Relaxed crystal structures

Cr6Be7 (R-3m), relaxed in PBE:
{"group": "R-3m", "cell": {"a": 4.286, "c": 23.095}, "sites": [["Be", "3a", 0, 0, 0], ["Be", "18h", 0.8354, 0.1646, 0.2574], ["Cr", "6c", 0, 0, 0.1665], ["Cr", "6c", 0, 0, 0.353], ["Cr", "6c", 0, 0, 0.4538]]}

Cr4Be3 (P6/mmm), relaxed in PBE:
{"group": "P6/mmm", "cell": {"a": 4.315, "c": 4.306}, "sites": [["Be", "3f", 0.5, 0, 0], ["Cr", "2e", 0, 0, 0.2489], ["Cr", "2d", "1/3", "2/3", 0.5]]}

V3Cr13 (Pm-3m), relaxed in PBE:
{"group": "Pm-3m", "cell": {"a": 5.742}, "sites": [["V", "3c", 0, 0.5, 0.5], ["Cr", "1a", 0, 0, 0], ["Cr", "1b", 0.5, 0.5, 0.5], ["Cr", "3d", 0.5, 0, 0], ["Cr", "8g", 0.2488, 0.2488, 0.2488]]}

VCr4 (I4/m), no spin, relaxed in PBE:
{"group": "I4/m", "cell": {"a": 6.426, "c": 2.873}, "sites": [["V", "2a", 0, 0, 0], ["Cr", "8h", 0.1972, 0.3996, 0]]}

VCr6Al (P4/mmm), relaxed in PBE:
{"group": "P4/mmm", "cell": {"a": 4.121, "c": 5.829}, "sites": [["Al", "1a", 0, 0, 0], ["V", "1d", 0.5, 0.5, 0.5], ["Cr", "1b", 0, 0, 0.5], ["Cr", "1c", 0.5, 0.5, 0], ["Cr", "4i", 0, 0.5, 0.2588]]}

Cr4BeB3 (Imm2), no spin, relaxed in PBE:
{"group": "Imm2", "cell": {"a": 2.915, "b": 2.965, "c": 15.893}, "sites": [["Be", "2a", 0, 0, 0.035], ["B", "2a", 0, 0, 0.7193], ["B", "2b", 0, 0.5, 0.283], ["B", "2b", 0, 0.5, 0.965], ["Cr", "2a", 0, 0, 0.1797], ["Cr", "2a", 0, 0, 0.5768], ["Cr", "2b", 0, 0.5, 0.4254], ["Cr", "2b", 0, 0.5, 0.8231]]}

VCr4 (I4/mmm), relaxed in PBE:
{"group": "I4/mmm", "cell": {"a": 2.87, "c": 14.4}, "sites": [["V", "2a", 0, 0, 0], ["Cr", "4e", 0, 0, 0.1996], ["Cr", "4e", 0, 0, 0.3968]]}
